Relaxed structures from a DFT study of Sn(NMe2)4 adsorbed on bare cubic TaN(100), distorted

They can include metastable forms and reference structures, such as a clean host or a free molecule. Learned potentials proposed many of the starting structures, and made any amorphous part.

A slab (C8H24N52SnTa48), relaxed in r2SCAN+rVV10 with the first 32 atoms held:
133
Lattice="12.4087 0 0 0 12.4087 0 0 0 29" pbc="T T F"
N 0 0 5
N 3.102 0 5
N 6.204 0 5
N 9.306 0 5
Ta 1.551 1.551 5
Ta 4.653 1.551 5
Ta 7.755 1.551 5
Ta 10.858 1.551 5
N 0 3.102 5
N 3.102 3.102 5
N 6.204 3.102 5
N 9.306 3.102 5
Ta 1.551 4.653 5
Ta 4.653 4.653 5
Ta 7.755 4.653 5
Ta 10.858 4.653 5
N 0 6.204 5
N 3.102 6.204 5
N 6.204 6.204 5
N 9.306 6.204 5
Ta 1.551 7.755 5
Ta 4.653 7.755 5
Ta 7.755 7.755 5
Ta 10.858 7.755 5
N 0 9.306 5
N 3.102 9.306 5
N 6.204 9.306 5
N 9.306 9.306 5
Ta 1.551 10.858 5
Ta 4.653 10.858 5
Ta 7.755 10.858 5
Ta 10.858 10.858 5
N 4.645 1.415 7.097
N 10.832 1.357 7.122
N 1.613 1.742 7.111
N 7.83 1.7 7.114
N 1.613 4.462 7.111
N 7.829 4.504 7.113
N 4.646 4.789 7.098
N 10.833 4.847 7.122
N 4.628 7.558 7.115
N 10.86 7.585 7.125
N 1.6 7.903 7.101
N 7.772 7.921 7.111
N 1.599 10.709 7.101
N 7.772 10.691 7.111
N 10.86 11.027 7.124
N 4.627 11.055 7.115
Ta 0.152 0.013 7.157
Ta 2.927 0.026 7.164
Ta 6.342 0.026 7.165
Ta 6.139 3.102 7.244
Ta 9.497 3.102 7.153
Ta 12.335 3.102 7.198
Ta 0.152 6.191 7.156
Ta 2.928 6.177 7.164
Ta 6.343 6.178 7.164
Ta 9.137 6.236 7.152
Ta 3.269 9.306 7.152
Ta 6.11 9.307 7.203
Ta 9.455 9.306 7.214
Ta 12.329 9.306 7.217
Ta 9.136 12.376 7.151
Ta 3.308 3.102 7.386
Ta 10.972 1.649 9.225
Ta 1.419 1.66 9.232
Ta 1.419 4.545 9.232
Ta 10.972 4.554 9.226
Ta 1.417 7.87 9.224
Ta 4.773 7.873 9.219
Ta 7.657 7.882 9.221
Ta 10.956 7.861 9.237
Ta 1.417 10.742 9.223
Ta 4.773 10.739 9.218
Ta 7.657 10.732 9.221
Ta 10.957 10.752 9.237
N 9.284 0.009 9.278
Ta 7.585 1.677 9.254
Ta 7.585 4.527 9.254
N 3.098 6.221 9.293
N 9.285 6.194 9.278
N 3.098 12.39 9.292
Ta 4.667 1.598 9.385
N 9.325 3.102 9.403
Ta 4.667 4.605 9.385
N 6.205 6.227 9.43
N 3.118 9.306 9.45
N 6.204 12.385 9.432
N 12.387 6.209 9.502
N 9.321 9.307 9.532
N 12.388 12.404 9.503
N 3.035 3.102 9.606
N 12.378 3.102 9.975
N 6.196 9.306 9.958
N 12.391 9.306 9.963
N 6.197 3.102 10.212
H 8.16 4.636 11.438
H 8.171 1.589 11.458
H 2.643 0.307 11.746
N 4.482 1.327 11.661
N 4.485 4.878 11.667
H 2.643 5.891 11.753
H 6.24 0.147 11.892
H 2.506 2.073 11.89
H 2.511 4.125 11.903
H 6.235 6.073 11.886
H 4.719 6.975 11.912
H 4.731 11.641 11.915
C 5.207 0.174 12.232
C 3.105 1.206 12.172
C 3.109 4.995 12.181
C 5.204 6.039 12.232
Sn 5.589 3.104 12.367
C 8.331 1.918 12.53
C 8.327 4.316 12.512
H 9.42 2.02 12.608
H 9.417 4.217 12.582
N 7.661 3.12 12.918
H 8.003 1.071 13.139
H 8.003 5.171 13.113
H 5.175 0.203 13.33
H 3.097 1.105 13.26
H 3.101 5.1 13.269
H 5.177 6.014 13.329
H 2.89 3.117 14.056
N 4.986 3.108 14.341
C 3.632 3.079 14.848
H 6.951 3.062 15.077
H 3.441 2.167 15.438
C 5.927 3.037 15.443
H 3.443 3.932 15.521
H 5.786 2.114 16.03
H 5.782 3.88 16.137

A slab (C8H24N52SnTa48), relaxed in r2SCAN+rVV10 with the first 32 atoms held:
133
Lattice="12.4087 0 0 0 12.4087 0 0 0 29" pbc="T T F"
N 0 0 5
N 3.102 0 5
N 6.204 0 5
N 9.306 0 5
Ta 1.551 1.551 5
Ta 4.653 1.551 5
Ta 7.755 1.551 5
Ta 10.858 1.551 5
N 0 3.102 5
N 3.102 3.102 5
N 6.204 3.102 5
N 9.306 3.102 5
Ta 1.551 4.653 5
Ta 4.653 4.653 5
Ta 7.755 4.653 5
Ta 10.858 4.653 5
N 0 6.204 5
N 3.102 6.204 5
N 6.204 6.204 5
N 9.306 6.204 5
Ta 1.551 7.755 5
Ta 4.653 7.755 5
Ta 7.755 7.755 5
Ta 10.858 7.755 5
N 0 9.306 5
N 3.102 9.306 5
N 6.204 9.306 5
N 9.306 9.306 5
Ta 1.551 10.858 5
Ta 4.653 10.858 5
Ta 7.755 10.858 5
Ta 10.858 10.858 5
Ta 2.919 0.004 7.147
Ta 9.153 0.004 7.114
N 4.669 1.348 7.088
N 10.865 1.37 7.119
N 1.601 1.727 7.094
N 7.743 1.708 7.137
Ta 9.444 3.067 7.122
N 1.607 4.46 7.094
N 7.767 4.48 7.12
N 4.64 4.841 7.1
N 10.824 4.809 7.142
Ta 2.897 6.189 7.147
Ta 9.151 6.216 7.126
N 4.63 7.551 7.107
N 10.851 7.578 7.148
N 1.604 7.921 7.106
N 7.753 7.931 7.132
Ta 3.303 9.304 7.126
Ta 9.458 9.297 7.115
N 1.607 10.681 7.107
N 7.759 10.684 7.109
N 10.855 11.014 7.129
N 4.658 11.051 7.106
Ta 3.34 3.088 7.197
Ta 6.048 3.086 7.227
Ta 12.334 3.102 7.213
Ta 0.14 6.192 7.182
Ta 6.063 9.303 7.233
Ta 12.338 9.3 7.227
Ta 0.157 12.404 7.188
Ta 6.354 0.03 7.33
Ta 6.308 6.188 7.272
Ta 1.415 1.636 9.215
Ta 10.993 1.662 9.225
Ta 10.987 4.535 9.241
Ta 1.408 4.562 9.214
Ta 7.653 4.75 9.215
Ta 7.694 7.696 9.224
Ta 1.437 7.846 9.221
Ta 4.752 7.804 9.207
Ta 10.998 7.862 9.245
Ta 10.998 10.736 9.232
Ta 1.437 10.754 9.22
Ta 4.742 10.799 9.205
Ta 7.694 10.94 9.211
N 9.324 3.102 9.342
N 3.065 6.229 9.283
N 3.072 12.385 9.286
N 9.383 12.375 9.267
Ta 4.671 1.561 9.353
N 3.082 3.126 9.378
Ta 4.695 4.716 9.353
N 9.31 6.2 9.36
N 3.136 9.3 9.435
N 9.325 9.301 9.378
Ta 7.705 1.459 9.464
N 12.382 6.206 9.538
N 12.396 12.392 9.529
N 6.253 3.11 9.553
N 6.182 6.258 9.647
N 6.273 9.309 9.646
N 6.11 12.368 9.612
N 0.002 3.102 9.975
N 0.023 9.299 9.954
N 8.071 1.203 11.468
H 2.359 0.529 11.558
N 4.265 1.461 11.582
H 2.314 2.32 11.598
H 2.322 4.193 11.59
N 4.341 4.878 11.592
H 7.603 11.547 11.598
H 2.519 5.963 11.678
H 8.682 3.179 11.88
H 4.635 6.972 11.87
H 4.397 11.761 11.851
H 9.31 11.953 11.921
C 2.844 1.435 11.955
C 2.936 5.001 12.003
C 8.271 12.306 12.046
H 5.914 0.253 12.1
H 9.952 1.959 12.109
H 6.088 5.986 12.1
C 8.866 2.158 12.216
C 4.842 0.282 12.25
C 5.011 6.007 12.26
Sn 5.442 3.139 12.665
H 2.728 1.399 13.041
H 2.845 4.952 13.092
H 8.044 12.294 13.123
H 4.624 0.305 13.327
H 8.633 2.11 13.289
H 4.804 5.994 13.338
H 2.258 3.183 14.019
N 4.327 3.151 14.448
C 2.944 3.136 14.863
H 6.239 3.128 15.336
H 2.698 2.226 15.438
H 2.712 3.99 15.522
C 5.182 3.114 15.619
H 5.015 2.209 16.226
H 5.008 3.978 16.281

A slab (C8H24N52SnTa48), relaxed in r2SCAN+rVV10 with the first 32 atoms held:
133
Lattice="12.4087 0 0 0 12.4087 0 0 0 29" pbc="T T F"
N 0 0 5
N 3.102 0 5
N 6.204 0 5
N 9.306 0 5
Ta 1.551 1.551 5
Ta 4.653 1.551 5
Ta 7.755 1.551 5
Ta 10.858 1.551 5
N 0 3.102 5
N 3.102 3.102 5
N 6.204 3.102 5
N 9.306 3.102 5
Ta 1.551 4.653 5
Ta 4.653 4.653 5
Ta 7.755 4.653 5
Ta 10.858 4.653 5
N 0 6.204 5
N 3.102 6.204 5
N 6.204 6.204 5
N 9.306 6.204 5
Ta 1.551 7.755 5
Ta 4.653 7.755 5
Ta 7.755 7.755 5
Ta 10.858 7.755 5
N 0 9.306 5
N 3.102 9.306 5
N 6.204 9.306 5
N 9.306 9.306 5
Ta 1.551 10.858 5
Ta 4.653 10.858 5
Ta 7.755 10.858 5
Ta 10.858 10.858 5
Ta 9.156 0.016 7.129
N 4.644 1.335 7.113
N 10.885 1.374 7.056
N 1.535 1.723 7.107
N 7.744 1.716 7.117
Ta 3.281 3.057 7.147
Ta 9.461 3.082 7.141
N 1.554 4.434 7.122
N 7.741 4.46 7.114
N 4.601 4.796 7.109
N 10.838 4.815 7.11
Ta 2.905 6.17 7.133
Ta 9.127 6.177 7.114
N 4.589 7.572 7.109
N 10.825 7.557 7.106
N 1.587 7.932 7.106
N 7.78 7.923 7.148
Ta 3.306 9.312 7.136
Ta 9.493 9.314 7.138
N 1.572 10.649 7.111
N 7.78 10.677 7.12
N 4.645 11.043 7.117
N 10.852 11.026 7.116
Ta 2.923 12.399 7.139
Ta 6.064 3.07 7.225
Ta 0.114 6.175 7.24
Ta 6.273 6.208 7.206
Ta 6.077 9.296 7.202
Ta 12.269 9.308 7.227
Ta 6.34 0.008 7.267
Ta 12.244 3.106 7.295
Ta 0.123 12.375 7.256
Ta 1.505 1.513 9.198
Ta 4.709 1.548 9.207
Ta 10.944 1.594 9.249
Ta 1.476 4.694 9.214
Ta 4.75 4.761 9.226
Ta 7.601 4.792 9.212
Ta 1.484 7.7 9.198
Ta 4.762 7.689 9.223
Ta 7.612 7.663 9.243
Ta 10.953 7.826 9.191
Ta 1.487 10.895 9.203
Ta 4.73 10.859 9.208
Ta 7.643 10.956 9.208
Ta 7.655 1.499 9.349
N 9.24 3.129 9.319
N 9.282 6.219 9.329
N 9.282 9.294 9.329
N 9.305 12.389 9.314
N 3.123 3.115 9.372
Ta 10.904 4.588 9.351
N 3.077 6.209 9.445
N 3.138 9.289 9.353
N 6.195 3.137 9.528
Ta 10.924 10.754 9.471
N 3.077 12.396 9.452
N 0.107 3.098 9.603
N 12.364 6.212 9.624
N 0.122 9.27 9.586
N 6.23 9.309 9.585
N 12.386 12.404 9.559
N 6.114 12.401 9.712
N 6.179 6.217 9.95
N 10.855 10.667 11.518
N 7.975 1.584 11.624
N 10.607 4.411 11.602
H 8.606 5.111 11.755
H 9.051 9.601 11.763
H 8.771 12.036 11.792
Sn 10.148 2.195 11.875
H 0.193 11.784 11.886
H 6.98 3.419 12.031
H 0.205 3.895 12.036
H 9.829 6.354 12.004
H 5.956 1.986 12.136
H 7.013 12.165 12.119
C 7.988 0.241 12.248
C 9.595 5.296 12.189
H 12.231 5.617 12.245
C 6.964 2.375 12.344
C 10.006 9.762 12.265
H 0.311 10.064 12.335
C 12.045 10.94 12.301
C 11.847 4.598 12.377
H 10.48 8.77 12.4
H 8.203 0.312 13.321
H 9.527 5.145 13.272
H 9.809 10.154 13.274
H 11.782 11.184 13.339
H 7.121 2.315 13.425
H 11.671 4.427 13.445
H 12.078 1.099 13.757
N 10.251 2.124 13.922
H 8.608 3.345 14.413
C 11.481 1.632 14.501
H 12.107 2.443 14.91
C 9.494 2.905 14.871
H 11.282 0.931 15.326
H 10.088 3.732 15.299
H 9.158 2.286 15.717

A slab (C8H24N52SnTa48), relaxed in r2SCAN+rVV10 with the first 32 atoms held:
133
Lattice="12.4087 0 0 0 12.4087 0 0 0 29" pbc="T T F"
N 0 0 5
N 3.102 0 5
N 6.204 0 5
N 9.306 0 5
Ta 1.551 1.551 5
Ta 4.653 1.551 5
Ta 7.755 1.551 5
Ta 10.858 1.551 5
N 0 3.102 5
N 3.102 3.102 5
N 6.204 3.102 5
N 9.306 3.102 5
Ta 1.551 4.653 5
Ta 4.653 4.653 5
Ta 7.755 4.653 5
Ta 10.858 4.653 5
N 0 6.204 5
N 3.102 6.204 5
N 6.204 6.204 5
N 9.306 6.204 5
Ta 1.551 7.755 5
Ta 4.653 7.755 5
Ta 7.755 7.755 5
Ta 10.858 7.755 5
N 0 9.306 5
N 3.102 9.306 5
N 6.204 9.306 5
N 9.306 9.306 5
Ta 1.551 10.858 5
Ta 4.653 10.858 5
Ta 7.755 10.858 5
Ta 10.858 10.858 5
Ta 9.199 0.093 7.131
N 4.615 1.373 7.106
N 10.932 1.375 7.13
N 1.597 1.728 7.095
N 7.672 1.699 7.142
Ta 9.397 2.993 7.122
N 1.609 4.46 7.095
N 7.79 4.497 7.126
N 10.802 4.766 7.136
N 4.603 4.852 7.093
Ta 9.176 6.247 7.108
N 4.614 7.573 7.105
N 10.885 7.569 7.146
N 1.579 7.92 7.1
Ta 9.444 9.265 7.112
N 1.608 10.65 7.105
N 7.796 10.747 7.135
N 4.596 11.037 7.104
N 10.825 11.015 7.135
Ta 3.329 3.102 7.16
Ta 6.039 3.098 7.224
Ta 12.338 3.097 7.233
Ta 0.145 6.175 7.198
Ta 2.888 6.196 7.161
Ta 6.293 6.223 7.223
N 7.74 7.948 7.151
Ta 3.316 9.293 7.156
Ta 6.049 9.329 7.194
Ta 12.323 9.298 7.234
Ta 0.167 12.384 7.187
Ta 2.894 12.4 7.167
Ta 6.262 0.037 7.289
Ta 1.419 1.627 9.215
Ta 10.993 1.66 9.231
Ta 10.983 4.529 9.232
Ta 1.418 4.572 9.219
Ta 4.772 4.766 9.208
Ta 7.624 4.795 9.223
Ta 7.625 7.638 9.247
Ta 4.773 7.658 9.224
Ta 1.429 7.815 9.22
Ta 10.974 7.865 9.241
Ta 10.989 10.735 9.234
Ta 1.425 10.758 9.222
Ta 7.634 10.984 9.249
N 3.118 3.104 9.312
N 9.308 3.103 9.32
N 3.131 9.302 9.336
N 9.31 9.309 9.342
Ta 4.796 10.963 9.251
N 3.062 12.397 9.334
N 9.334 12.394 9.325
Ta 4.76 1.476 9.368
Ta 7.675 1.454 9.389
N 3.058 6.202 9.38
N 9.299 6.206 9.35
N 6.243 3.138 9.522
N 12.363 6.192 9.549
N 6.238 9.295 9.497
N 12.384 12.394 9.545
N 0.023 3.099 9.935
N 0.022 9.291 9.917
N 6.19 6.212 9.961
N 6.209 12.346 10.2
H 4.631 10.411 11.423
N 4.457 1.65 11.64
H 7.676 10.311 11.575
N 8.002 1.571 11.665
H 3.49 3.517 11.747
H 9.092 3.368 11.809
H 9.13 12.18 11.835
H 3.205 12.345 11.81
H 10.09 1.25 11.889
H 2.352 1.485 11.856
H 5.26 3.601 11.882
H 7.336 3.573 11.919
C 9.137 0.796 12.204
C 3.267 0.959 12.177
C 8.17 2.931 12.207
C 4.377 3.025 12.164
Sn 6.196 0.521 12.391
C 4.909 10.233 12.507
H 4.988 9.142 12.574
C 7.311 10.178 12.631
H 7.183 9.094 12.735
N 6.099 10.876 12.962
H 4.036 10.567 13.076
H 9.122 0.799 13.303
H 3.276 0.967 13.274
H 8.247 2.91 13.297
H 4.281 3.025 13.252
H 8.131 10.504 13.278
H 6.25 3.258 14.06
N 6.178 1.162 14.356
C 6.247 2.518 14.856
H 6.133 11.613 15.109
C 6.194 0.229 15.467
H 5.391 2.741 15.513
H 7.156 2.678 15.46
H 7.111 0.34 16.067
H 5.346 0.413 16.145

A slab (C8H24N52SnTa48), relaxed in r2SCAN+rVV10 with the first 32 atoms held:
133
Lattice="12.4087 0 0 0 12.4087 0 0 0 29" pbc="T T F"
N 0 0 5
N 3.102 0 5
N 6.204 0 5
N 9.306 0 5
Ta 1.551 1.551 5
Ta 4.653 1.551 5
Ta 7.755 1.551 5
Ta 10.858 1.551 5
N 0 3.102 5
N 3.102 3.102 5
N 6.204 3.102 5
N 9.306 3.102 5
Ta 1.551 4.653 5
Ta 4.653 4.653 5
Ta 7.755 4.653 5
Ta 10.858 4.653 5
N 0 6.204 5
N 3.102 6.204 5
N 6.204 6.204 5
N 9.306 6.204 5
Ta 1.551 7.755 5
Ta 4.653 7.755 5
Ta 7.755 7.755 5
Ta 10.858 7.755 5
N 0 9.306 5
N 3.102 9.306 5
N 6.204 9.306 5
N 9.306 9.306 5
Ta 1.551 10.858 5
Ta 4.653 10.858 5
Ta 7.755 10.858 5
Ta 10.858 10.858 5
N 1.607 4.45 7.041
N 4.715 1.351 7.097
N 10.925 1.389 7.095
N 7.72 1.696 7.128
N 1.534 1.755 7.07
Ta 6.043 3.137 7.142
N 7.782 4.453 7.11
N 10.829 4.832 7.09
Ta 6.326 6.14 7.122
N 10.884 7.53 7.106
N 4.684 7.602 7.128
N 1.46 7.915 7.114
N 7.7 7.903 7.129
Ta 6.049 9.341 7.106
N 1.483 10.68 7.109
N 7.78 10.656 7.141
N 10.902 11.03 7.104
Ta 6.365 12.352 7.115
Ta 0.217 0.025 7.18
Ta 2.951 0.016 7.233
Ta 3.263 3.082 7.196
Ta 9.468 3.09 7.212
Ta 12.233 3.139 7.168
N 4.604 4.819 7.151
Ta 0.172 6.138 7.189
Ta 2.956 6.203 7.238
Ta 3.164 9.312 7.214
Ta 9.44 9.28 7.19
Ta 12.181 9.285 7.15
N 4.63 11.033 7.155
Ta 9.226 12.396 7.212
Ta 9.195 6.184 7.261
Ta 7.871 1.418 9.228
Ta 10.7 1.436 9.204
Ta 4.564 1.629 9.172
Ta 1.603 4.762 9.224
Ta 7.851 4.757 9.21
Ta 7.858 7.675 9.224
Ta 10.778 7.735 9.208
Ta 1.673 7.872 9.227
Ta 4.519 7.9 9.231
Ta 1.667 10.77 9.234
Ta 7.869 10.95 9.239
Ta 10.732 10.931 9.227
Ta 1.583 1.52 9.294
N 12.359 3.045 9.325
N 6.251 3.07 9.328
Ta 10.774 4.641 9.345
N 6.211 6.241 9.345
Ta 4.521 10.762 9.252
N 3.021 3.132 9.423
N 0.002 6.278 9.399
N 6.198 9.316 9.355
N 12.366 9.322 9.38
N -0.001 12.365 9.382
N 6.204 12.391 9.362
N 9.247 3.071 9.501
Ta 4.647 4.582 9.476
N 3.155 6.249 9.516
N 9.269 9.3 9.578
N 3.15 12.392 9.577
N 9.33 6.226 9.737
N 3.086 9.32 9.972
N 9.303 12.387 9.951
N 4.869 4.604 11.494
N 1.444 1.769 11.583
N 11.077 4.408 11.598
H 10.407 2.404 11.827
H 3.416 2.497 11.827
H 5.882 2.771 11.758
Sn 0.894 3.966 11.835
H 3.822 6.405 11.826
H 11.981 0.805 11.889
H 11.558 6.442 11.936
H 0.977 12.159 12.029
H 3.232 0.738 12.083
C 0.603 0.762 12.245
C 2.768 1.719 12.239
H 9.186 3.621 12.177
C 10.256 3.393 12.27
C 5.693 3.708 12.282
C 4.619 5.807 12.27
H 9.877 6.013 12.302
H 5.526 6.433 12.341
C 10.913 5.662 12.355
H 6.674 4.162 12.511
H 5.215 3.482 13.245
H 0.614 0.887 13.332
H 2.679 1.898 13.318
H 10.503 3.335 13.336
H 4.32 5.551 13.295
H 11.183 5.519 13.408
H 1.921 5.973 13.642
N 1.003 4.096 13.88
C 1.474 5.352 14.422
H 12.334 2.386 14.461
C 0.338 3.301 14.883
H 0.662 5.938 14.887
H 2.24 5.193 15.197
H 11.915 3.847 15.363
H 1.032 3.013 15.689

A slab (C8H24N52SnTa48), relaxed in rev-vdW-DF2 with the first 32 atoms held:
133
Lattice="12.4534 0 0 0 12.4534 0 0 0 29.1044" pbc="T T F"
N 0 0 5.018
N 3.113 0 5.018
N 6.226 0 5.018
N 9.339 0 5.018
Ta 1.557 1.557 5.018
Ta 4.67 1.557 5.018
Ta 7.783 1.557 5.018
Ta 10.897 1.557 5.018
N 0 3.113 5.018
N 3.113 3.113 5.018
N 6.226 3.113 5.018
N 9.339 3.113 5.018
Ta 1.557 4.67 5.018
Ta 4.67 4.67 5.018
Ta 7.783 4.67 5.018
Ta 10.897 4.67 5.018
N 0 6.226 5.018
N 3.113 6.226 5.018
N 6.226 6.226 5.018
N 9.339 6.226 5.018
Ta 1.557 7.783 5.018
Ta 4.67 7.783 5.018
Ta 7.783 7.783 5.018
Ta 10.897 7.783 5.018
N 0 9.339 5.018
N 3.113 9.339 5.018
N 6.226 9.339 5.018
N 9.339 9.339 5.018
Ta 1.557 10.897 5.018
Ta 4.67 10.897 5.018
Ta 7.783 10.897 5.018
Ta 10.897 10.897 5.018
N 4.642 1.385 7.137
N 1.582 1.742 7.135
N 1.589 4.488 7.142
N 4.645 4.843 7.133
N 4.645 7.603 7.143
N 1.571 7.952 7.145
N 1.592 10.711 7.149
N 4.619 11.062 7.136
Ta 2.934 0.005 7.192
Ta 9.191 0.02 7.167
N 10.901 1.386 7.151
N 7.767 1.706 7.17
Ta 3.315 3.109 7.183
Ta 9.463 3.091 7.157
Ta 12.356 3.117 7.249
N 7.796 4.509 7.157
N 10.875 4.824 7.165
Ta 0.128 6.216 7.243
Ta 2.934 6.222 7.183
Ta 6.325 6.236 7.246
Ta 9.211 6.239 7.154
N 10.903 7.617 7.163
N 7.787 7.958 7.166
Ta 3.3 9.319 7.179
Ta 6.087 9.349 7.223
Ta 9.478 9.33 7.159
N 7.798 10.742 7.166
N 10.88 11.062 7.163
Ta 0.132 12.445 7.231
Ta 6.293 0.026 7.291
Ta 6.094 3.086 7.263
Ta 12.355 9.34 7.259
Ta 1.452 1.573 9.247
Ta 4.763 4.759 9.247
Ta 11.009 1.639 9.254
Ta 11 4.597 9.271
Ta 1.459 4.663 9.263
Ta 7.673 4.793 9.263
Ta 4.76 7.705 9.262
Ta 7.676 7.684 9.277
Ta 1.467 7.785 9.264
Ta 10.988 7.855 9.271
Ta 10.997 10.808 9.269
Ta 1.454 10.864 9.264
Ta 4.791 10.989 9.29
Ta 7.666 11.003 9.293
Ta 4.752 1.49 9.416
Ta 7.713 1.473 9.429
N 3.129 3.118 9.353
N 9.344 3.116 9.364
N 9.344 6.228 9.418
N 3.144 9.34 9.374
N 9.334 9.338 9.392
N 3.066 12.44 9.41
N 9.362 12.44 9.377
N 3.072 6.224 9.466
N 6.244 9.322 9.532
N 6.254 3.148 9.562
N 12.418 6.224 9.648
N 12.419 12.446 9.624
N 0.042 3.118 9.788
N 0.037 9.327 9.782
N 6.208 6.234 9.895
N 6.226 12.397 10.173
H 4.679 10.424 11.48
H 7.68 10.329 11.623
N 8.047 1.594 11.699
N 4.451 1.66 11.684
H 3.479 3.537 11.812
H 10.148 1.282 11.915
H 2.336 1.477 11.904
H 9.12 3.415 11.852
H 5.265 3.618 11.92
H 9.182 12.242 11.886
H 3.212 12.38 11.886
H 7.346 3.595 11.956
C 9.189 0.826 12.243
C 3.266 0.964 12.235
C 4.379 3.037 12.215
C 8.195 2.958 12.247
Sn 6.22 0.503 12.477
H 5.001 9.127 12.632
C 4.933 10.229 12.579
C 7.339 10.174 12.694
H 7.222 9.079 12.784
H 4.047 10.569 13.139
N 6.125 10.858 13.057
H 3.276 0.992 13.341
H 8.271 2.936 13.345
H 4.297 3.034 13.313
H 8.177 10.502 13.331
H 9.181 0.844 13.35
H 6.266 3.254 14.154
N 6.186 1.152 14.461
C 6.274 2.511 14.958
H 6.145 11.632 15.2
C 6.213 0.209 15.568
H 5.424 2.742 15.635
H 7.201 2.671 15.552
H 7.143 0.312 16.166
H 5.365 0.392 16.261

A slab (C8H24N52SnTa48), relaxed in vdW-DF2 with the first 32 atoms held:
133
Lattice="12.7711 0 0 0 12.7711 0 0 0 29.8468" pbc="T T F"
N 0 0 5.146
N 3.193 0 5.146
N 6.385 0 5.146
N 9.578 0 5.146
Ta 1.596 1.596 5.146
Ta 4.789 1.596 5.146
Ta 7.981 1.596 5.146
Ta 11.175 1.596 5.146
N 0 3.193 5.146
N 3.193 3.193 5.146
N 6.385 3.193 5.146
N 9.578 3.193 5.146
Ta 1.596 4.789 5.146
Ta 4.789 4.789 5.146
Ta 7.981 4.789 5.146
Ta 11.175 4.789 5.146
N 0 6.385 5.146
N 3.193 6.385 5.146
N 6.385 6.385 5.146
N 9.578 6.385 5.146
Ta 1.596 7.981 5.146
Ta 4.789 7.981 5.146
Ta 7.981 7.981 5.146
Ta 11.175 7.981 5.146
N 0 9.578 5.146
N 3.193 9.578 5.146
N 6.385 9.578 5.146
N 9.578 9.578 5.146
Ta 1.596 11.175 5.146
Ta 4.789 11.175 5.146
Ta 7.981 11.175 5.146
Ta 11.175 11.175 5.146
Ta 9.498 0.126 7.338
N 4.791 1.418 7.342
N 1.654 1.749 7.322
N 7.876 1.743 7.324
Ta 9.634 3.042 7.34
N 1.666 4.579 7.318
N 8.037 4.705 7.334
N 4.728 4.996 7.31
Ta 9.499 6.523 7.331
N 4.727 7.825 7.333
N 1.658 8.152 7.334
Ta 9.665 9.447 7.329
N 1.663 10.973 7.338
N 8.027 11.078 7.331
N 4.792 11.408 7.316
N 11.272 1.435 7.358
Ta 3.451 3.181 7.374
Ta 6.19 3.208 7.389
N 11.115 4.88 7.353
Ta 0.18 6.353 7.401
Ta 2.946 6.371 7.373
N 11.271 7.817 7.37
N 7.899 8.16 7.411
Ta 3.426 9.607 7.365
Ta 6.216 9.615 7.433
N 11.129 11.269 7.351
Ta 0.191 12.731 7.403
Ta 2.989 12.756 7.368
Ta 12.734 3.182 7.501
Ta 6.433 6.428 7.497
Ta 12.729 9.565 7.508
Ta 6.484 0.071 7.586
N 3.179 0.013 9.546
Ta 1.435 1.704 9.537
Ta 11.316 4.637 9.535
Ta 1.444 4.663 9.54
Ta 4.938 4.952 9.512
Ta 7.837 4.978 9.512
Ta 11.319 11.028 9.537
Ta 4.874 11.133 9.498
Ta 7.895 11.323 9.505
Ta 11.321 1.73 9.552
N 3.19 3.204 9.583
N 9.602 3.189 9.602
N 3.184 6.389 9.591
N 9.55 6.395 9.599
Ta 4.933 7.885 9.556
Ta 7.829 7.862 9.59
Ta 1.46 8.085 9.554
Ta 11.313 8.121 9.562
N 3.219 9.568 9.646
N 9.605 9.586 9.608
Ta 1.441 11.054 9.551
N 9.627 12.733 9.559
N 6.437 3.23 9.72
Ta 7.923 1.524 9.837
Ta 4.85 1.57 9.843
N 12.733 6.374 9.786
N 12.743 12.754 9.776
N 6.438 9.585 9.854
N 6.289 12.711 9.992
N 0.011 3.19 10.303
N 6.371 6.395 10.316
N 0.002 9.548 10.296
N 8.195 1.453 11.871
N 4.661 1.708 11.877
H 4.111 3.761 11.972
H 1.501 11.449 12.019
H 8.334 3.56 12.113
H 7.953 12.133 12.177
H 5.165 12.459 12.309
C 4.406 2.945 12.633
C 8.384 0.239 12.673
C 8.493 2.644 12.684
H 9.454 0.033 12.845
C 4.878 0.603 12.825
H 3.522 10.451 12.802
H 12.675 11.405 12.777
H 1.512 1.177 12.927
H 9.536 2.645 13.037
C 0.972 11.253 12.994
H 3.327 8.716 13.104
H 5.303 3.258 13.188
H 4.927 9.465 13.23
H 1.131 10.202 13.233
H 3.96 0.403 13.395
H 3.595 2.801 13.361
C 3.856 9.627 13.43
H 5.67 0.85 13.546
H 7.84 2.682 13.568
H 7.899 0.327 13.655
H 12.723 0.845 13.694
C 1.039 0.751 13.831
N 1.436 12.128 14.044
H 1.335 1.373 14.68
N 3.636 9.924 14.848
H 5.326 8.815 15.518
H 3.795 7.927 15.587
C 4.251 8.918 15.724
Sn 2.644 11.578 15.713
H 4.13 9.196 16.774
